Relaxed structures from a DFT study of B on C's site next to interstitial O in SiC (P63mc)

They can include metastable forms and reference structures, such as a clean host or a free molecule. Learned potentials proposed many of the starting structures, and made any amorphous part.

A periodic cell (BC199OSi200, charge +2, net moment 1 μB), relaxed in HSE06:
401
Lattice="15.3642 0 0 -7.6821 13.3058 0 0 0 20.1129" pbc="T T T"
Si 4.608 2.662 0.001
Si 7.694 2.676 0.005
Si -1.543 13.288 0.005
O 2.109 12.976 1.397
C 0.021 0.006 1.878
C 3.046 0.009 1.883
C 6.053 0.018 1.895
C 12.372 0.002 1.863
C 1.528 2.667 1.883
C 4.589 2.673 1.89
C 7.621 2.732 1.895
C 10.752 2.667 1.884
C 13.822 2.662 1.882
C -3.068 5.327 1.881
C -0.003 5.324 1.883
C 3.063 5.327 1.883
C 6.125 5.341 1.883
C 9.214 5.327 1.889
C -4.609 7.983 1.885
C -1.538 7.977 1.881
C 1.533 7.989 1.882
C 4.615 7.962 1.877
C 7.683 7.981 1.885
C -6.144 10.645 1.885
C -3.079 10.647 1.889
C -0.006 10.644 1.884
C 3.112 10.574 1.863
C 6.158 10.638 1.881
B 8.848 0.214 2.139
Si 0 1.778 2.515
Si 3.054 1.782 2.52
Si 6.102 1.799 2.542
Si 12.299 1.778 2.525
Si -1.535 4.438 2.515
Si 1.53 4.439 2.515
Si 4.593 4.447 2.52
Si 7.647 4.501 2.53
Si 10.765 4.469 2.52
Si -3.077 7.099 2.518
Si -0.001 7.094 2.515
Si 3.069 7.095 2.515
Si 6.145 7.1 2.517
Si 9.219 7.105 2.519
Si -1.561 9.732 2.52
Si 1.537 9.75 2.525
Si 4.646 9.707 2.513
Si -4.617 9.753 2.519
Si 7.692 9.752 2.515
Si 3.341 12.264 2.497
Si -6.149 12.417 2.517
Si -3.147 12.416 2.53
Si 6.208 12.412 2.512
Si 9.167 2.079 2.652
Si -0.29 12.311 2.652
C 3.046 12.434 4.334
C -0.007 1.776 4.405
C 3.062 1.778 4.41
C 6.133 1.782 4.426
C 12.281 1.782 4.409
C -1.541 4.439 4.406
C 1.53 4.439 4.406
C 4.601 4.442 4.41
C 10.751 4.444 4.409
C 7.668 4.454 4.416
C -3.078 7.099 4.407
C -0.005 7.099 4.406
C 3.067 7.102 4.405
C 6.139 7.105 4.408
C 9.214 7.101 4.408
C -4.616 9.759 4.408
C -1.546 9.757 4.409
C 1.524 9.762 4.409
C 4.605 9.762 4.401
C 7.678 9.76 4.405
C -6.156 12.42 4.408
C -3.096 12.422 4.416
C 6.14 12.421 4.401
C 9.2 1.829 4.48
C -0.057 12.407 4.481
Si 3.052 0.007 5.041
Si 9.193 0.015 5.028
Si 12.292 0.014 5.021
Si 15.36 0.005 5.034
Si -1.536 2.669 5.033
Si 1.527 2.667 5.033
Si 4.588 2.673 5.042
Si -3.072 5.33 5.036
Si -0.004 5.325 5.032
Si 3.063 5.327 5.033
Si 6.129 5.337 5.041
Si 9.212 5.334 5.04
Si -1.542 7.979 5.036
Si 1.53 7.979 5.033
Si 4.603 7.985 5.034
Si 7.678 7.988 5.033
Si 10.75 7.986 5.035
Si -3.086 10.644 5.04
Si 3.061 10.637 5.021
Si 6.145 10.645 5.031
Si 9.213 10.646 5.033
Si 6.096 0.017 5.076
Si 7.642 2.696 5.076
Si 10.771 2.688 5.068
Si -0.016 10.618 5.068
C 3.063 0.004 6.921
C 6.128 0.008 6.94
C 9.213 0.003 6.902
C 12.279 0 6.9
C 15.357 0.002 6.914
C 1.529 2.665 6.916
C 4.599 2.667 6.923
C 7.667 2.672 6.94
C 10.754 2.669 6.933
C 13.822 2.664 6.914
C -0.005 5.325 6.915
C 3.066 5.327 6.916
C 6.137 5.328 6.921
C 9.214 5.326 6.919
C 12.287 5.325 6.917
C -1.541 7.985 6.917
C 1.531 7.987 6.914
C 4.604 7.988 6.914
C 7.678 7.986 6.915
C 10.751 7.986 6.916
C -3.079 10.647 6.919
C -0.008 10.641 6.933
C 6.141 10.647 6.911
C 9.214 10.647 6.915
C 3.067 10.656 6.9
Si 1.528 0.892 7.549
Si 10.751 0.891 7.547
Si 13.822 0.89 7.541
Si -0.004 3.552 7.547
Si -1.54 6.211 7.548
Si 1.531 6.211 7.547
Si 4.601 6.215 7.549
Si 7.676 6.214 7.55
Si 10.752 6.214 7.55
Si -3.078 8.871 7.55
Si 3.068 8.874 7.541
Si 6.142 8.873 7.545
Si 9.214 8.873 7.547
Si -4.617 11.535 7.55
Si 1.531 11.533 7.547
Si 4.607 11.533 7.54
Si 7.678 11.534 7.545
Si 4.592 0.896 7.563
Si 7.672 0.893 7.554
Si 3.062 3.554 7.551
Si 6.129 3.559 7.563
Si 9.212 3.558 7.558
Si 12.294 3.556 7.556
Si -0.005 8.865 7.556
Si -1.548 11.532 7.558
C 1.532 0.889 9.437
C 4.603 0.891 9.446
C 7.68 0.888 9.439
C 10.751 0.888 9.433
C 13.823 0.888 9.43
C -0.003 3.55 9.435
C 3.068 3.551 9.439
C 6.139 3.551 9.446
C 9.215 3.551 9.442
C 12.29 3.551 9.44
C -1.539 6.211 9.436
C 1.534 6.211 9.435
C 4.605 6.212 9.437
C 7.679 6.211 9.438
C 10.752 6.211 9.437
C -3.075 8.872 9.437
C -0.003 8.87 9.44
C 3.07 8.875 9.43
C 6.143 8.872 9.433
C 9.216 8.872 9.436
C -4.612 11.534 9.438
C -1.54 11.533 9.442
C 1.534 11.535 9.433
C 4.607 11.533 9.428
C 7.68 11.533 9.433
Si 3.068 0.001 10.062
Si 6.141 0.002 10.062
Si 9.217 0.001 10.059
Si 12.29 0 10.054
Si 15.361 0.001 10.055
Si -1.537 2.662 10.057
Si 1.533 2.663 10.059
Si 4.603 2.665 10.066
Si 7.678 2.664 10.062
Si 10.753 2.663 10.058
Si -3.074 5.325 10.059
Si -0.002 5.324 10.058
Si 3.07 5.324 10.059
Si 6.142 5.326 10.062
Si 9.216 5.326 10.061
Si -1.54 7.983 10.059
Si 1.535 7.984 10.057
Si 4.607 7.985 10.055
Si 7.68 7.985 10.057
Si 10.752 7.985 10.059
Si -3.078 10.645 10.061
Si -0.003 10.645 10.058
Si 3.072 10.646 10.054
Si 6.145 10.645 10.053
Si 9.216 10.645 10.057
C 0.001 0 11.939
C 3.073 0 11.946
C 6.146 0.001 11.946
C 9.219 0 11.942
C 12.293 -0.001 11.938
C -1.535 2.661 11.94
C 1.537 2.661 11.943
C 4.609 2.662 11.949
C 7.682 2.66 11.946
C 10.755 2.661 11.942
C -3.072 5.323 11.942
C 0 5.322 11.942
C 3.073 5.322 11.943
C 6.146 5.322 11.946
C 9.217 5.323 11.944
C -4.609 7.984 11.943
C -1.537 7.983 11.942
C 1.538 7.982 11.94
C 4.61 7.982 11.939
C 7.682 7.983 11.942
C -6.145 10.645 11.942
C -3.074 10.645 11.944
C 0 10.645 11.942
C 3.074 10.644 11.938
C 6.147 10.644 11.936
Si 0.001 1.773 12.568
Si 3.072 1.774 12.573
Si 6.145 1.774 12.573
Si 9.219 1.774 12.568
Si 12.294 1.774 12.564
Si -1.535 4.435 12.568
Si 1.537 4.435 12.57
Si 4.609 4.436 12.573
Si 7.683 4.435 12.572
Si 10.756 4.438 12.566
Si -3.073 7.096 12.57
Si 0 7.096 12.568
Si 3.074 7.095 12.568
Si 6.147 7.096 12.569
Si 9.219 7.097 12.57
Si -4.609 9.757 12.571
Si -1.538 9.756 12.566
Si 1.538 9.755 12.564
Si 4.613 9.755 12.562
Si 7.684 9.757 12.567
Si -6.144 12.418 12.569
Si -3.072 12.419 12.572
Si 0.001 12.419 12.568
Si 3.075 12.418 12.564
Si 6.15 12.416 12.562
C 0.004 1.772 14.46
C 3.076 1.773 14.465
C 6.149 1.772 14.467
C 9.223 1.771 14.464
C 12.296 1.773 14.456
C -1.534 4.435 14.46
C 1.539 4.434 14.462
C 4.612 4.433 14.465
C 7.686 4.431 14.467
C 10.758 4.438 14.456
C -3.071 7.095 14.462
C 0.002 7.095 14.46
C 3.076 7.094 14.46
C 6.151 7.092 14.461
C 9.222 7.094 14.463
C -4.606 9.756 14.463
C -1.537 9.754 14.456
C 1.54 9.754 14.456
C 4.619 9.752 14.452
C 7.688 9.754 14.46
C -6.139 12.416 14.461
C -3.067 12.418 14.467
C 0.005 12.417 14.464
C 3.079 12.415 14.458
C 6.156 12.414 14.452
Si 3.077 -0.001 15.082
Si 6.151 -0.001 15.081
Si -1.531 2.661 15.075
Si 1.539 2.661 15.08
Si 4.611 2.66 15.083
Si 7.686 2.657 15.081
Si 10.762 2.667 15.064
Si -3.069 5.322 15.078
Si 0.003 5.321 15.079
Si 3.075 5.32 15.08
Si 6.149 5.319 15.082
Si 9.222 5.322 15.08
Si -4.606 7.982 15.081
Si -1.534 7.98 15.078
Si 1.539 7.979 15.075
Si 4.616 7.978 15.075
Si 7.686 7.981 15.08
Si -6.141 10.642 15.08
Si -3.07 10.642 15.08
Si -0.002 10.636 15.064
Si 3.084 10.634 15.06
Si 6.154 10.64 15.073
Si -7.674 13.303 15.075
Si 1.543 13.302 15.071
Si 4.624 13.301 15.06
C 10.764 2.672 16.95
C -0.005 10.632 16.95
C 3.092 10.627 16.946
C 4.635 13.298 16.945
C -1.53 2.661 16.964
C 1.541 2.66 16.968
C 4.615 2.658 16.972
C 7.69 2.653 16.981
C -3.069 5.322 16.968
C 0.003 5.32 16.967
C 3.076 5.319 16.968
C 6.153 5.315 16.971
C 9.223 5.319 16.97
C -4.605 7.981 16.97
C -1.534 7.98 16.968
C 1.54 7.978 16.964
C 4.619 7.974 16.963
C 7.689 7.979 16.969
C -6.139 10.641 16.969
C -3.068 10.642 16.97
C 6.156 10.639 16.963
C -7.669 13.302 16.963
C -4.6 13.303 16.971
C -1.526 13.303 16.981
C 1.554 13.296 16.981
Si 10.804 0.904 17.532
Si 1.546 11.481 17.532
Si 1.546 0.887 17.591
Si 4.613 0.887 17.598
Si 7.688 0.884 17.586
Si 13.849 0.888 17.58
Si 0.006 3.548 17.593
Si 3.076 3.546 17.595
Si 6.148 3.545 17.598
Si 9.227 3.549 17.59
Si 12.301 3.552 17.589
Si -1.532 6.207 17.593
Si 1.54 6.204 17.593
Si 4.614 6.201 17.591
Si 7.687 6.207 17.595
Si 10.76 6.209 17.595
Si -3.07 8.867 17.595
Si 0.002 8.86 17.589
Si 3.083 8.852 17.58
Si 6.153 8.864 17.591
Si 9.223 8.868 17.595
Si -4.605 11.529 17.595
Si -1.533 11.524 17.59
Si 4.623 11.524 17.575
Si 7.692 11.529 17.591
C 10.822 0.906 19.419
C 1.554 11.465 19.419
C 1.549 0.889 19.485
C 4.624 0.886 19.494
C 7.727 0.861 19.549
C 13.856 0.89 19.475
C 0.003 3.549 19.488
C 3.076 3.546 19.49
C 6.154 3.536 19.494
C 9.224 3.546 19.491
C 12.295 3.547 19.489
C -1.534 6.208 19.487
C 1.538 6.206 19.488
C 4.614 6.197 19.485
C 7.685 6.205 19.491
C 10.758 6.208 19.491
C 3.084 8.845 19.475
C -3.07 8.869 19.491
C 0.003 8.868 19.489
C 6.151 8.864 19.486
C 9.222 8.868 19.49
C -4.604 11.532 19.491
C -1.532 11.528 19.491
C 4.622 11.525 19.476
C 7.691 11.53 19.486
Si 1.639 13.247 19.759
Si 3.076 -0.001 20.108
Si -1.529 2.663 20.105
Si 1.539 2.662 20.109
Si 10.759 2.669 20.095
Si -3.069 5.325 20.105
Si 0.002 5.321 20.108
Si 3.073 5.32 20.109
Si 6.148 5.32 20.108
Si 9.221 5.328 20.11
Si -4.608 7.983 20.11
Si -1.537 7.979 20.105
Si 1.539 7.976 20.105
Si 4.621 7.966 20.102
Si 7.688 7.98 20.109
Si -6.14 10.642 20.109
Si -3.076 10.639 20.11
Si -0.005 10.638 20.095
Si 3.104 10.602 20.075
Si 6.162 10.635 20.103
Si -7.661 13.304 20.102
Si 4.662 13.3 20.075

A periodic cell (BC199OSi200, charge +1), relaxed in HSE06:
401
Lattice="15.3642 0 0 -7.6821 13.3058 0 0 0 20.1129" pbc="T T T"
Si 0 0.008 -0.001
Si 3.074 0.006 0
Si 6.145 0.003 0.005
Si 9.216 0.006 0
Si 12.29 0.008 -0.001
Si -1.537 2.665 -0.001
Si 1.532 2.664 0.003
Si 4.592 2.669 0.023
Si 7.698 2.669 0.023
Si 10.759 2.664 0.003
O 6.145 6.032 1.369
C 0 0.003 1.886
C 12.29 0.003 1.886
C 4.565 2.561 1.902
C 7.725 2.561 1.902
C -1.537 2.661 1.886
C 1.532 2.656 1.891
C 10.759 2.656 1.891
C -3.063 5.323 1.882
C -0.011 5.323 1.882
C 3.05 5.319 1.885
C 9.241 5.319 1.885
C -1.537 7.981 1.883
C 1.536 7.981 1.882
C 10.754 7.981 1.882
C 4.562 8.061 1.863
C 7.729 8.061 1.863
C -3.072 10.636 1.884
C -0.002 10.636 1.884
C -6.131 10.661 1.878
C 3.057 10.661 1.878
C 6.145 10.66 1.882
C -4.62 13.276 1.885
C -1.537 13.285 1.892
C 1.547 13.276 1.885
B 6.145 4.893 2.144
Si 3.039 1.715 2.527
Si 6.145 1.737 2.537
Si 9.251 1.715 2.527
Si -0.006 1.773 2.518
Si 12.296 1.773 2.518
Si -1.537 4.433 2.516
Si 1.508 4.434 2.516
Si 10.783 4.434 2.516
Si -3.07 7.095 2.513
Si -0.004 7.095 2.513
Si 3.066 7.095 2.52
Si 9.225 7.095 2.52
Si 6.145 7.384 2.468
Si -4.607 9.756 2.514
Si -1.537 9.752 2.514
Si 1.533 9.756 2.514
Si 4.583 9.813 2.511
Si 7.707 9.813 2.511
Si -6.149 12.416 2.517
Si -3.077 12.403 2.519
Si 0.003 12.403 2.519
Si 3.075 12.416 2.517
Si 6.145 12.431 2.515
Si 4.418 4.272 2.626
Si 7.873 4.272 2.626
C 6.145 7.058 4.32
C 3.061 1.75 4.418
C 9.23 1.75 4.418
C -0.004 1.767 4.409
C 6.145 1.763 4.426
C 12.294 1.767 4.409
C -1.537 4.43 4.408
C 1.527 4.427 4.409
C 10.763 4.427 4.409
C -3.073 7.09 4.405
C -0.001 7.09 4.405
C 3.069 7.08 4.407
C 9.221 7.08 4.407
C -4.611 9.75 4.405
C 1.538 9.75 4.405
C 4.61 9.75 4.401
C 7.68 9.75 4.401
C -1.537 9.751 4.406
C -6.151 12.407 4.408
C -3.076 12.409 4.411
C 0.002 12.409 4.411
C 3.077 12.407 4.408
C 6.145 12.413 4.406
C 4.563 4.389 4.489
C 7.728 4.389 4.489
Si 1.53 2.65 5.035
Si 10.761 2.65 5.035
Si 13.827 2.656 5.032
Si -3.068 5.317 5.033
Si -0.006 5.317 5.033
Si 6.145 5.279 5.013
Si -4.606 7.977 5.029
Si -1.537 7.978 5.029
Si 1.532 7.977 5.029
Si 4.6 7.969 5.011
Si 7.69 7.969 5.011
Si -3.073 10.635 5.031
Si -0.001 10.635 5.031
Si 3.072 10.636 5.032
Si 6.145 10.641 5.028
Si 9.218 10.636 5.032
Si -4.615 13.286 5.039
Si -1.537 13.289 5.038
Si 1.541 13.286 5.039
Si 4.61 13.299 5.031
Si 7.68 13.299 5.031
Si 4.594 2.618 5.069
Si 7.696 2.618 5.069
Si 3.046 5.311 5.064
Si 9.244 5.311 5.064
C 4.606 2.64 6.941
C 7.685 2.64 6.941
C 1.534 2.655 6.919
C 10.756 2.655 6.919
C 13.827 2.656 6.916
C -0.002 5.317 6.917
C 3.062 5.318 6.935
C 6.145 5.315 6.901
C 9.228 5.318 6.935
C 12.292 5.317 6.917
C -1.537 7.977 6.914
C 1.536 7.976 6.913
C 4.616 7.97 6.896
C 7.674 7.97 6.896
C 10.754 7.976 6.913
C -3.074 10.636 6.915
C 0 10.636 6.915
C 3.074 10.636 6.914
C 6.145 10.638 6.911
C 9.216 10.636 6.914
C -4.611 13.294 6.922
C -1.537 13.293 6.923
C 1.537 13.294 6.922
C 4.609 13.3 6.915
C 7.681 13.3 6.915
Si 1.535 0.88 7.548
Si 10.755 0.88 7.548
Si 13.827 0.882 7.545
Si -0.002 3.543 7.547
Si 6.145 3.536 7.549
Si 12.292 3.543 7.547
Si -1.537 6.205 7.546
Si 4.609 6.201 7.542
Si 7.682 6.201 7.542
Si -3.073 8.865 7.544
Si -0.001 8.865 7.544
Si 3.074 8.862 7.537
Si 6.145 8.864 7.535
Si 9.216 8.862 7.537
Si -4.611 11.522 7.548
Si -1.537 11.521 7.548
Si 1.537 11.522 7.548
Si 4.609 11.527 7.543
Si 7.681 11.527 7.543
Si 4.608 0.869 7.56
Si 7.682 0.869 7.56
Si 3.068 3.538 7.556
Si 9.222 3.538 7.556
Si 1.529 6.206 7.554
Si 10.761 6.206 7.554
C 1.536 0.883 9.438
C 4.609 0.879 9.446
C 7.681 0.879 9.446
C 10.754 0.883 9.438
C 13.827 0.885 9.436
C -0.001 3.546 9.438
C 3.071 3.544 9.442
C 6.145 3.546 9.438
C 9.219 3.544 9.442
C 12.291 3.546 9.438
C -1.537 6.207 9.436
C 1.533 6.208 9.441
C 4.61 6.206 9.432
C 7.68 6.206 9.432
C 10.757 6.208 9.441
C -3.074 8.868 9.434
C 0 8.868 9.434
C 3.075 8.865 9.428
C 6.145 8.867 9.426
C 9.216 8.865 9.428
C -4.61 11.527 9.437
C -1.537 11.526 9.438
C 1.536 11.527 9.437
C 4.609 11.529 9.432
C 7.682 11.529 9.432
Si 1.535 2.657 10.06
Si 4.609 2.656 10.06
Si 7.682 2.656 10.06
Si 10.756 2.657 10.06
Si 13.827 2.659 10.058
Si -3.072 5.32 10.058
Si -0.002 5.32 10.058
Si 3.072 5.32 10.056
Si 6.145 5.32 10.056
Si 9.219 5.32 10.056
Si -4.61 7.982 10.055
Si -1.537 7.981 10.056
Si 1.536 7.982 10.055
Si 4.61 7.981 10.051
Si 7.68 7.981 10.051
Si -3.073 10.641 10.058
Si 0 10.641 10.058
Si 3.073 10.641 10.053
Si 6.145 10.643 10.05
Si 9.217 10.641 10.053
Si -4.611 13.301 10.061
Si -1.537 13.299 10.065
Si 1.537 13.301 10.061
Si 4.609 13.303 10.056
Si 7.681 13.303 10.056
C 0 0.001 11.941
C 3.072 0.001 11.946
C 6.145 0 11.949
C 9.218 0.001 11.946
C 12.291 0.001 11.941
C -1.537 2.661 11.943
C 1.536 2.66 11.944
C 4.61 2.662 11.946
C 7.681 2.662 11.946
C 10.754 2.66 11.944
C -3.072 5.323 11.942
C -0.002 5.323 11.942
C 3.073 5.323 11.941
C 6.145 5.324 11.941
C 9.218 5.323 11.941
C -4.609 7.986 11.94
C -1.537 7.985 11.941
C 1.536 7.986 11.94
C 4.609 7.986 11.937
C 7.681 7.986 11.937
C -6.145 10.646 11.938
C -3.073 10.646 11.943
C -0.001 10.646 11.943
C 3.072 10.646 11.938
C 6.145 10.647 11.935
Si -0.001 1.775 12.571
Si 3.073 1.776 12.573
Si 6.145 1.775 12.574
Si 9.217 1.776 12.573
Si 12.291 1.775 12.571
Si -1.537 4.436 12.57
Si 1.534 4.435 12.566
Si 4.609 4.437 12.568
Si 7.681 4.437 12.568
Si 10.757 4.435 12.566
Si -3.073 7.098 12.568
Si -0.001 7.098 12.568
Si 3.071 7.099 12.564
Si 6.145 7.099 12.563
Si 9.219 7.099 12.564
Si -4.61 9.76 12.568
Si -1.537 9.759 12.57
Si 1.536 9.76 12.568
Si 4.609 9.763 12.561
Si 7.682 9.763 12.561
Si -6.146 12.421 12.569
Si -3.074 12.419 12.573
Si 0 12.419 12.573
Si 3.073 12.421 12.569
Si 6.145 12.421 12.567
C 0 1.779 14.463
C 3.075 1.782 14.468
C 6.145 1.78 14.469
C 9.215 1.782 14.468
C 12.291 1.779 14.463
C -1.537 4.439 14.462
C 1.532 4.437 14.456
C 4.609 4.442 14.463
C 7.681 4.442 14.463
C 10.758 4.437 14.456
C -3.073 7.1 14.459
C -0.001 7.1 14.459
C 3.071 7.102 14.455
C 6.145 7.105 14.457
C 9.219 7.102 14.455
C -4.609 9.763 14.46
C -1.537 9.761 14.461
C 1.536 9.763 14.46
C 4.608 9.77 14.451
C 7.682 9.77 14.451
C -6.145 12.427 14.461
C -3.073 12.424 14.465
C -0.001 12.424 14.465
C 3.071 12.427 14.461
C 6.145 12.427 14.46
Si 0 0.006 15.081
Si 3.074 0.007 15.084
Si 6.145 0.004 15.085
Si 9.216 0.007 15.084
Si 12.29 0.006 15.081
Si -1.537 2.666 15.083
Si 1.535 2.666 15.082
Si 4.612 2.669 15.087
Si 7.679 2.669 15.087
Si 10.755 2.666 15.082
Si -3.072 5.326 15.079
Si -0.002 5.326 15.079
Si 3.064 5.326 15.066
Si 6.145 5.331 15.074
Si 9.226 5.326 15.066
Si -4.607 7.989 15.076
Si -1.537 7.988 15.08
Si 1.534 7.989 15.076
Si 4.606 7.999 15.062
Si 7.684 7.999 15.062
Si -3.072 10.649 15.081
Si -0.001 10.649 15.081
Si -6.145 10.654 15.076
Si 3.071 10.654 15.076
Si 6.145 10.655 15.074
C 3.058 5.326 16.948
C 9.232 5.326 16.948
C 4.602 8.011 16.944
C 7.688 8.011 16.944
C 0 0.009 16.969
C 3.076 0.012 16.971
C 6.145 0.009 16.973
C 9.215 0.012 16.971
C 12.29 0.009 16.969
C -1.537 2.667 16.97
C 1.537 2.669 16.971
C 4.614 2.676 16.984
C 7.677 2.676 16.984
C 10.754 2.669 16.971
C -3.071 5.327 16.967
C -0.003 5.327 16.967
C 6.145 5.345 16.976
C -4.606 7.991 16.963
C -1.537 7.989 16.967
C 1.532 7.991 16.963
C -6.143 10.66 16.962
C -3.072 10.651 16.968
C -0.002 10.651 16.968
C 3.069 10.66 16.962
C 6.145 10.658 16.963
Si 4.572 6.243 17.536
Si 7.719 6.243 17.536
Si 1.537 0.895 17.598
Si 4.611 0.895 17.603
Si 7.679 0.895 17.603
Si 10.753 0.895 17.598
Si 13.827 0.894 17.597
Si -0.002 3.554 17.598
Si 3.069 3.557 17.597
Si 6.145 3.565 17.602
Si 9.222 3.557 17.597
Si 12.292 3.554 17.598
Si -1.537 6.215 17.594
Si 1.529 6.217 17.591
Si 10.761 6.217 17.591
Si -3.071 8.877 17.594
Si -0.003 8.877 17.594
Si 3.061 8.89 17.581
Si 6.145 8.886 17.577
Si 9.229 8.89 17.581
Si -4.605 11.543 17.593
Si -1.537 11.538 17.598
Si 1.531 11.543 17.593
Si 4.607 11.543 17.592
Si 7.684 11.543 17.592
C 4.555 6.262 19.413
C 7.735 6.262 19.413
C 1.538 0.894 19.492
C 4.616 0.903 19.496
C 7.675 0.904 19.496
C 10.752 0.894 19.492
C 13.827 0.893 19.491
C -0.001 3.553 19.491
C 3.071 3.557 19.494
C 9.219 3.557 19.494
C 12.291 3.553 19.491
C -1.537 6.214 19.487
C 1.533 6.215 19.487
C 10.757 6.215 19.487
C -3.071 8.876 19.487
C -0.003 8.876 19.487
C 3.054 8.897 19.473
C 6.145 8.885 19.477
C 9.237 8.897 19.473
C -4.601 11.544 19.484
C -1.537 11.538 19.49
C 1.527 11.544 19.484
C 4.606 11.541 19.487
C 7.684 11.541 19.487
C 6.145 3.613 19.563
Si 6.145 5.463 19.812
Si -3.069 5.326 20.109
Si -0.005 5.326 20.109
Si 3.064 5.326 20.105
Si 9.226 5.326 20.105
Si -4.604 7.99 20.106
Si -1.537 7.987 20.109
Si 1.53 7.99 20.106
Si 4.583 8.031 20.077
Si 7.707 8.031 20.077
Si -3.071 10.649 20.11
Si -0.003 10.649 20.11
Si -6.136 10.665 20.104
Si 3.062 10.665 20.104
Si 6.145 10.663 20.105
